Relaxed structures from a DFT study of CNH2 adsorbed on Al/Sc-terminated Al3Sc(111)

They can include metastable forms and reference structures, such as a clean host or a free molecule. Learned potentials proposed many of the starting structures, and made any amorphous part.

A slab (Al48CH2NSc16), relaxed in rev-vdW-DF2 with the first 32 atoms held:
68
Lattice="11.5808 0 0 -5.7904 10.0292 0 0 0 22.5" pbc="T T F"
Sc 0 0 6
Al 2.895 0 6
Sc 5.79 0 6
Al 8.686 0 6
Al -1.448 2.507 6
Al 1.448 2.507 6
Al 4.343 2.507 6
Al 7.238 2.507 6
Sc -2.895 5.015 6
Al 0 5.015 6
Sc 2.895 5.015 6
Al 5.79 5.015 6
Al -4.343 7.522 6
Al -1.448 7.522 6
Al 1.448 7.522 6
Al 4.343 7.522 6
Al 1.448 0.836 8.364
Al 4.343 0.836 8.364
Al 7.238 0.836 8.364
Al 10.133 0.836 8.364
Sc 0 3.343 8.364
Al 2.895 3.343 8.364
Sc 5.79 3.343 8.364
Al 8.686 3.343 8.364
Al -1.448 5.85 8.364
Al 1.448 5.85 8.364
Al 4.343 5.85 8.364
Al 7.238 5.85 8.364
Sc -2.895 8.358 8.364
Al 0 8.358 8.364
Sc 2.895 8.358 8.364
Al 5.79 8.358 8.364
Sc 8.689 1.668 10.702
Al 4.349 4.169 10.742
Sc 0.005 6.685 10.702
Al 2.889 6.716 10.75
Al -4.331 9.193 10.742
Al 4.313 9.184 10.75
Al -0.009 1.72 10.762
Sc 2.894 1.672 10.766
Al 5.79 1.702 10.764
Al -1.442 4.176 10.768
Al 1.401 4.163 10.763
Al 7.206 4.178 10.796
Al -2.911 6.715 10.796
Sc 5.783 6.691 10.772
Al -1.474 9.179 10.765
Al 1.483 9.173 10.758
Sc -0.014 0.022 13.032
Sc 5.791 0 13.043
Sc 2.87 5.015 13.033
Al 7.228 2.449 13.164
Al -1.431 2.525 13.244
Al -0.006 4.992 13.245
Sc 8.643 5.04 13.151
Al 1.467 7.543 13.243
Al -1.4 7.56 13.166
Al 4.291 7.553 13.176
Al 2.886 10.002 13.244
Al 1.414 2.527 13.278
Al 4.37 2.542 13.27
Al -2.912 9.988 13.27
Al 5.695 5 13.376
Al -4.379 7.613 13.379
C 7.029 5.971 14.465
N 8.008 5.408 15.326
H 7.728 4.597 15.881
H -3.01 6.058 15.879

A slab (Al48CH2NSc16), relaxed in rev-vdW-DF2 with the first 32 atoms held:
68
Lattice="11.5808 0 0 -5.7904 10.0292 0 0 0 22.5" pbc="T T F"
Sc 0 0 6
Al 2.895 0 6
Sc 5.79 0 6
Al 8.686 0 6
Al -1.448 2.507 6
Al 1.448 2.507 6
Al 4.343 2.507 6
Al 7.238 2.507 6
Sc -2.895 5.015 6
Al 0 5.015 6
Sc 2.895 5.015 6
Al 5.79 5.015 6
Al -4.343 7.522 6
Al -1.448 7.522 6
Al 1.448 7.522 6
Al 4.343 7.522 6
Al 1.448 0.836 8.364
Al 4.343 0.836 8.364
Al 7.238 0.836 8.364
Al 10.133 0.836 8.364
Sc 0 3.343 8.364
Al 2.895 3.343 8.364
Sc 5.79 3.343 8.364
Al 8.686 3.343 8.364
Al -1.448 5.85 8.364
Al 1.448 5.85 8.364
Al 4.343 5.85 8.364
Al 7.238 5.85 8.364
Sc -2.895 8.358 8.364
Al 0 8.358 8.364
Sc 2.895 8.358 8.364
Al 5.79 8.358 8.364
Sc 2.884 1.681 10.748
Sc 8.671 1.67 10.702
Al 4.355 4.178 10.747
Sc 5.789 6.69 10.732
Al 1.466 9.186 10.749
Al -0.018 1.704 10.762
Al 5.787 1.698 10.751
Al -1.436 4.155 10.761
Al 1.421 4.168 10.753
Al 7.192 4.161 10.774
Al -2.894 6.718 10.769
Sc -0.002 6.678 10.751
Al 2.897 6.707 10.754
Al -4.322 9.188 10.767
Al -1.48 9.18 10.772
Al 4.3 9.172 10.772
Sc 5.801 0.009 13.047
Sc 8.664 5.016 13.048
Sc 5.78 10.01 13.044
Al 4.461 2.521 13.128
Sc 2.887 5.013 13.123
Al 1.507 7.625 13.135
Al 10.111 2.497 13.215
Al 2.901 10.024 13.25
Al 1.429 2.399 13.301
Al 7.238 2.514 13.258
Al 5.804 4.998 13.271
Al -0.104 5.052 13.281
Al -4.336 7.532 13.284
Al -1.475 7.532 13.277
Al 4.337 7.545 13.282
Al -2.913 9.993 13.268
C 1.242 4.07 14.337
N 2.156 4.603 15.279
H 2.695 3.945 15.844
H 1.852 5.407 15.832
